Relaxed structures from a DFT study of AlCpCl adsorbed on Al-terminated RuAl(100)

They can include metastable forms and reference structures, such as a clean host or a free molecule. Learned potentials proposed many of the starting structures, and made any amorphous part.

A slab (Al49C5ClH5Ru36), relaxed in rev-vdW-DF2 with the first 48 atoms held:
96
Lattice="10.7907 0 0 -4.1503 9.9606 0 0 0 27.5" pbc="T T F"
Al 0 0 6
Al 4.15 0.83 6
Al 8.3 1.66 6
Al 1.66 2.49 6
Al 5.81 3.32 6
Al -0.83 4.15 6
Al 3.32 4.98 6
Al 7.471 5.81 6
Al 0.83 6.64 6
Al 4.98 7.471 6
Al -1.66 8.3 6
Al 2.49 9.131 6
Ru 2.075 0.415 7.496
Ru 6.225 1.245 7.496
Ru -0.415 2.075 7.496
Ru 3.735 2.905 7.496
Ru 7.886 3.735 7.496
Ru 1.245 4.565 7.496
Ru 5.395 5.395 7.496
Ru -1.245 6.225 7.496
Ru 2.905 7.056 7.496
Ru 7.055 7.886 7.496
Ru 0.415 8.716 7.496
Ru 4.565 9.546 7.496
Al 0 0 8.993
Al 4.15 0.83 8.993
Al 8.3 1.66 8.993
Al 1.66 2.49 8.993
Al 5.81 3.32 8.993
Al -0.83 4.15 8.993
Al 3.32 4.98 8.993
Al 7.471 5.81 8.993
Al 0.83 6.64 8.993
Al 4.98 7.471 8.993
Al -1.66 8.3 8.993
Al 2.49 9.131 8.993
Ru 2.075 0.415 10.489
Ru 6.225 1.245 10.489
Ru -0.415 2.075 10.489
Ru 3.735 2.905 10.489
Ru 7.886 3.735 10.489
Ru 1.245 4.565 10.489
Ru 5.395 5.395 10.489
Ru -1.245 6.225 10.489
Ru 2.905 7.056 10.489
Ru 7.055 7.886 10.489
Ru 0.415 8.716 10.489
Ru 4.565 9.546 10.489
Al 10.784 0.013 11.962
Al 4.158 0.835 11.975
Al 8.3 1.667 11.98
Al 1.635 2.519 12.013
Al 5.817 3.308 11.968
Al -0.81 4.145 12.013
Al 3.287 4.981 11.983
Al 7.491 5.802 11.955
Al 0.833 6.618 11.996
Al 4.979 7.475 11.951
Al -1.65 8.282 11.957
Al 2.487 9.139 11.965
Ru 2.087 0.393 13.466
Ru 6.199 1.248 13.546
Ru 3.718 2.906 13.465
Ru 7.864 3.731 13.548
Ru 5.426 5.402 13.471
Ru -1.236 6.204 13.52
Ru 2.908 7.057 13.504
Ru 7.056 7.881 13.499
Ru 0.411 8.752 13.517
Ru 4.566 9.54 13.502
Ru -0.407 2.089 13.553
Ru 1.245 4.541 13.921
Al 8.291 1.642 14.781
Al 5.752 3.315 14.825
Al 3.487 5.002 14.785
Al 7.477 5.824 14.784
Al 0.807 6.768 14.808
Al 4.983 7.47 14.777
Al -1.664 8.296 14.765
Al 2.493 9.139 14.79
Al -4.139 9.959 14.762
Al -0.968 4.122 14.944
Al 4.116 0.862 14.979
Al 1.732 2.251 14.977
Al 1.461 4.33 16.399
C 3.678 1.454 16.924
C 2.356 2.311 17.062
C 4.748 2.377 17.366
Cl -0.571 4.215 17.425
H 3.634 0.536 17.543
H 5.795 2.072 17.459
H 1.601 1.805 17.682
C 4.293 3.616 17.695
C 2.812 3.675 17.69
H 4.921 4.436 18.051
H 2.412 3.905 18.695

A slab (Al49C5ClH5Ru36), relaxed in rev-vdW-DF2 with the first 48 atoms held:
96
Lattice="10.7907 0 0 -4.1503 9.9606 0 0 0 27.5" pbc="T T F"
Al 0 0 6
Al 4.15 0.83 6
Al 8.3 1.66 6
Al 1.66 2.49 6
Al 5.81 3.32 6
Al -0.83 4.15 6
Al 3.32 4.98 6
Al 7.471 5.81 6
Al 0.83 6.64 6
Al 4.98 7.471 6
Al -1.66 8.3 6
Al 2.49 9.131 6
Ru 2.075 0.415 7.496
Ru 6.225 1.245 7.496
Ru -0.415 2.075 7.496
Ru 3.735 2.905 7.496
Ru 7.886 3.735 7.496
Ru 1.245 4.565 7.496
Ru 5.395 5.395 7.496
Ru -1.245 6.225 7.496
Ru 2.905 7.056 7.496
Ru 7.055 7.886 7.496
Ru 0.415 8.716 7.496
Ru 4.565 9.546 7.496
Al 0 0 8.993
Al 4.15 0.83 8.993
Al 8.3 1.66 8.993
Al 1.66 2.49 8.993
Al 5.81 3.32 8.993
Al -0.83 4.15 8.993
Al 3.32 4.98 8.993
Al 7.471 5.81 8.993
Al 0.83 6.64 8.993
Al 4.98 7.471 8.993
Al -1.66 8.3 8.993
Al 2.49 9.131 8.993
Ru 2.075 0.415 10.489
Ru 6.225 1.245 10.489
Ru -0.415 2.075 10.489
Ru 3.735 2.905 10.489
Ru 7.886 3.735 10.489
Ru 1.245 4.565 10.489
Ru 5.395 5.395 10.489
Ru -1.245 6.225 10.489
Ru 2.905 7.056 10.489
Ru 7.055 7.886 10.489
Ru 0.415 8.716 10.489
Ru 4.565 9.546 10.489
Al 4.147 0.828 11.953
Al 8.304 1.64 11.954
Al 1.66 2.481 11.955
Al 5.811 3.33 11.957
Al -0.835 4.168 11.952
Al 3.326 4.983 11.953
Al 7.462 5.83 11.998
Al 0.817 6.638 11.95
Al 5.006 7.471 12.001
Al -1.684 8.3 11.995
Al 2.502 9.134 11.952
Al 6.646 9.939 11.997
Ru 2.065 0.391 13.531
Ru 6.231 1.25 13.513
Ru -0.421 2.104 13.497
Ru 3.736 2.906 13.49
Ru 7.892 3.705 13.499
Ru 1.239 4.56 13.506
Ru 5.404 5.421 13.542
Ru -1.272 6.255 13.524
Ru 2.888 7.049 13.491
Ru 0.425 8.721 13.493
Ru 4.593 9.514 13.533
Ru 7.059 7.886 14.222
Al 4.152 0.846 14.759
Al 8.298 1.626 14.776
Al 1.677 2.487 14.771
Al 5.794 3.326 14.774
Al -0.825 4.183 14.773
Al 3.312 4.965 14.762
Al 0.831 6.629 14.756
Al 2.486 9.14 14.755
Al -0.035 0.201 14.871
Al 7.508 5.61 14.871
Al -1.461 8.346 14.936
Al 4.752 7.42 14.954
Al 6.935 7.862 16.603
H -0.013 8.636 17.317
Cl 4.789 7.438 17.414
C -1.026 8.433 17.662
H 2.252 0.522 17.838
H -1.042 6.206 17.838
C -1.548 7.158 17.981
C -1.999 9.408 17.981
C -2.864 7.321 18.472
C -3.15 8.751 18.473
H 7.306 6.551 18.928
H 6.77 9.223 18.925

A slab (Al49C5ClH5Ru36), relaxed in rev-vdW-DF2 with the first 48 atoms held:
96
Lattice="10.7907 0 0 -4.1503 9.9606 0 0 0 27.5" pbc="T T F"
Al 0 0 6
Al 4.15 0.83 6
Al 8.3 1.66 6
Al 1.66 2.49 6
Al 5.81 3.32 6
Al -0.83 4.15 6
Al 3.32 4.98 6
Al 7.471 5.81 6
Al 0.83 6.64 6
Al 4.98 7.471 6
Al -1.66 8.3 6
Al 2.49 9.131 6
Ru 2.075 0.415 7.496
Ru 6.225 1.245 7.496
Ru -0.415 2.075 7.496
Ru 3.735 2.905 7.496
Ru 7.886 3.735 7.496
Ru 1.245 4.565 7.496
Ru 5.395 5.395 7.496
Ru -1.245 6.225 7.496
Ru 2.905 7.056 7.496
Ru 7.055 7.886 7.496
Ru 0.415 8.716 7.496
Ru 4.565 9.546 7.496
Al 0 0 8.993
Al 4.15 0.83 8.993
Al 8.3 1.66 8.993
Al 1.66 2.49 8.993
Al 5.81 3.32 8.993
Al -0.83 4.15 8.993
Al 3.32 4.98 8.993
Al 7.471 5.81 8.993
Al 0.83 6.64 8.993
Al 4.98 7.471 8.993
Al -1.66 8.3 8.993
Al 2.49 9.131 8.993
Ru 2.075 0.415 10.489
Ru 6.225 1.245 10.489
Ru -0.415 2.075 10.489
Ru 3.735 2.905 10.489
Ru 7.886 3.735 10.489
Ru 1.245 4.565 10.489
Ru 5.395 5.395 10.489
Ru -1.245 6.225 10.489
Ru 2.905 7.056 10.489
Ru 7.055 7.886 10.489
Ru 0.415 8.716 10.489
Ru 4.565 9.546 10.489
Al 0.009 0.004 11.957
Al 4.14 0.854 12.001
Al 8.281 1.656 11.954
Al 1.682 2.49 11.998
Al 5.788 3.317 11.997
Al -0.811 4.152 11.951
Al 3.329 4.958 11.995
Al 7.462 5.807 11.955
Al 0.833 6.628 11.95
Al 4.98 7.467 11.953
Al -1.66 8.307 11.953
Al 2.489 9.143 11.952
Ru 2.096 0.432 13.542
Ru 6.185 1.258 13.532
Ru -0.445 2.069 13.5
Ru 7.915 3.74 13.497
Ru 1.282 4.551 13.524
Ru 5.377 5.377 13.531
Ru -1.248 6.217 13.506
Ru 2.906 7.066 13.493
Ru 7.056 7.886 13.491
Ru 0.416 8.697 13.491
Ru 4.568 9.552 13.513
Ru 3.735 2.909 14.222
Al 8.27 1.644 14.776
Al -0.802 4.167 14.773
Al 7.461 5.825 14.771
Al 0.819 6.637 14.755
Al 4.993 7.478 14.76
Al -1.671 8.286 14.762
Al 2.5 9.131 14.755
Al -4.139 9.947 14.774
Al 1.461 2.448 14.871
Al 6.01 3.365 14.871
Al 3.284 5.182 14.936
Al 4.192 0.599 14.954
Al 3.763 2.785 16.604
H 2.955 6.621 17.325
Cl 4.2 0.64 17.413
C 3.169 5.61 17.668
H 5.397 5.616 17.833
H 1.129 4.716 17.852
C 2.205 4.626 17.991
C 4.451 5.099 17.98
C 2.876 3.481 18.477
C 4.303 3.781 18.47
H 2.415 2.606 18.933
H 5.082 3.168 18.921

A slab (Al49C5ClH5Ru36), relaxed in rev-vdW-DF2 with the first 48 atoms held:
96
Lattice="10.7907 0 0 -4.1503 9.9606 0 0 0 27.5" pbc="T T F"
Al 0 0 6
Al 4.15 0.83 6
Al 8.3 1.66 6
Al 1.66 2.49 6
Al 5.81 3.32 6
Al -0.83 4.15 6
Al 3.32 4.98 6
Al 7.471 5.81 6
Al 0.83 6.64 6
Al 4.98 7.471 6
Al -1.66 8.3 6
Al 2.49 9.131 6
Ru 2.075 0.415 7.496
Ru 6.225 1.245 7.496
Ru -0.415 2.075 7.496
Ru 3.735 2.905 7.496
Ru 7.886 3.735 7.496
Ru 1.245 4.565 7.496
Ru 5.395 5.395 7.496
Ru -1.245 6.225 7.496
Ru 2.905 7.056 7.496
Ru 7.055 7.886 7.496
Ru 0.415 8.716 7.496
Ru 4.565 9.546 7.496
Al 0 0 8.993
Al 4.15 0.83 8.993
Al 8.3 1.66 8.993
Al 1.66 2.49 8.993
Al 5.81 3.32 8.993
Al -0.83 4.15 8.993
Al 3.32 4.98 8.993
Al 7.471 5.81 8.993
Al 0.83 6.64 8.993
Al 4.98 7.471 8.993
Al -1.66 8.3 8.993
Al 2.49 9.131 8.993
Ru 2.075 0.415 10.489
Ru 6.225 1.245 10.489
Ru -0.415 2.075 10.489
Ru 3.735 2.905 10.489
Ru 7.886 3.735 10.489
Ru 1.245 4.565 10.489
Ru 5.395 5.395 10.489
Ru -1.245 6.225 10.489
Ru 2.905 7.056 10.489
Ru 7.055 7.886 10.489
Ru 0.415 8.716 10.489
Ru 4.565 9.546 10.489
Al 0.007 0.003 11.975
Al 4.149 0.83 11.984
Al 8.296 1.656 11.971
Al 1.662 2.483 11.976
Al 5.807 3.317 11.97
Al -0.828 4.152 11.969
Al 3.319 4.974 11.972
Al 7.469 5.811 11.966
Al 0.832 6.647 11.973
Al 4.985 7.473 11.971
Al -1.658 8.307 11.983
Al 2.485 9.129 11.974
Ru 2.098 0.402 13.543
Ru 6.212 1.242 13.534
Ru -0.422 2.079 13.532
Ru 3.739 2.892 13.536
Ru 7.884 3.735 13.521
Ru 1.244 4.567 13.533
Ru 5.397 5.394 13.524
Ru -1.25 6.238 13.509
Ru 2.912 7.049 13.53
Ru 7.071 7.887 13.523
Ru 0.397 8.732 13.532
Ru 4.569 9.545 13.531
Al 8.284 1.656 14.794
Al 1.664 2.473 14.785
Al 5.809 3.316 14.796
Al -0.837 4.171 14.789
Al 3.324 4.963 14.796
Al 7.479 5.817 14.791
Al 0.813 6.666 14.787
Al 4.999 7.472 14.792
Al 2.474 9.127 14.781
Al -4.124 9.959 14.794
Al 4.152 0.832 14.953
Al -1.67 8.287 14.964
Cl 4.184 0.807 17.319
Al -1.131 8.492 17.485
H 0.141 5.695 18.088
H 8.278 5.766 18.528
C -0.402 6.484 18.605
C -1.791 6.515 18.851
C 0.169 7.691 19.104
H 1.222 7.965 19.086
C -2.101 7.738 19.497
C -0.889 8.468 19.674
H -3.09 8.073 19.799
H -0.782 9.435 20.157

A slab (Al49C5ClH5Ru36), relaxed in rev-vdW-DF2 with the first 48 atoms held:
96
Lattice="10.7907 0 0 -4.1503 9.9606 0 0 0 27.5" pbc="T T F"
Al 0 0 6
Al 4.15 0.83 6
Al 8.3 1.66 6
Al 1.66 2.49 6
Al 5.81 3.32 6
Al -0.83 4.15 6
Al 3.32 4.98 6
Al 7.471 5.81 6
Al 0.83 6.64 6
Al 4.98 7.471 6
Al -1.66 8.3 6
Al 2.49 9.131 6
Ru 2.075 0.415 7.496
Ru 6.225 1.245 7.496
Ru -0.415 2.075 7.496
Ru 3.735 2.905 7.496
Ru 7.886 3.735 7.496
Ru 1.245 4.565 7.496
Ru 5.395 5.395 7.496
Ru -1.245 6.225 7.496
Ru 2.905 7.056 7.496
Ru 7.055 7.886 7.496
Ru 0.415 8.716 7.496
Ru 4.565 9.546 7.496
Al 0 0 8.993
Al 4.15 0.83 8.993
Al 8.3 1.66 8.993
Al 1.66 2.49 8.993
Al 5.81 3.32 8.993
Al -0.83 4.15 8.993
Al 3.32 4.98 8.993
Al 7.471 5.81 8.993
Al 0.83 6.64 8.993
Al 4.98 7.471 8.993
Al -1.66 8.3 8.993
Al 2.49 9.131 8.993
Ru 2.075 0.415 10.489
Ru 6.225 1.245 10.489
Ru -0.415 2.075 10.489
Ru 3.735 2.905 10.489
Ru 7.886 3.735 10.489
Ru 1.245 4.565 10.489
Ru 5.395 5.395 10.489
Ru -1.245 6.225 10.489
Ru 2.905 7.056 10.489
Ru 7.055 7.886 10.489
Ru 0.415 8.716 10.489
Ru 4.565 9.546 10.489
Al 4.123 0.868 12.01
Al 8.294 1.649 11.954
Al 1.69 2.497 12.009
Al 5.774 3.323 11.999
Al -0.805 4.151 11.953
Al 3.328 4.963 12.018
Al 7.457 5.813 11.958
Al 0.844 6.621 11.956
Al 4.977 7.466 11.973
Al -1.665 8.306 11.957
Al 2.507 9.13 11.971
Al -4.15 9.959 11.972
Ru 0.436 8.705 13.443
Ru 2.091 0.424 13.535
Ru 6.2 1.23 13.46
Ru -0.438 2.072 13.5
Ru 7.918 3.742 13.475
Ru 1.27 4.563 13.53
Ru 5.384 5.38 13.542
Ru -1.247 6.215 13.496
Ru 2.901 7.098 13.532
Ru 7.061 7.884 13.505
Ru 4.544 9.551 13.54
Ru 3.741 2.904 14.018
Al -1.632 8.291 14.748
Al 8.253 1.654 14.773
Al 5.995 3.297 14.829
Al -0.808 4.161 14.782
Al 7.464 5.808 14.778
Al 0.815 6.666 14.761
Al 4.989 7.484 14.784
Al 6.636 9.951 14.778
Al 1.505 2.45 14.879
Al 3.277 5.174 14.941
Al 4.213 0.608 15.007
Al 2.471 9.163 15.024
Al 3.775 2.916 16.499
C 4.66 0.344 16.997
C 1.971 9.735 16.979
C 6.918 0.931 17.441
Cl 3.317 5.017 17.379
H -0.223 9.598 17.42
H 8.011 0.909 17.541
H 2.137 8.849 17.625
C 4.698 1.686 17.774
C 6.162 2.001 17.821
H 6.571 2.929 18.23
H 4.248 1.691 18.785
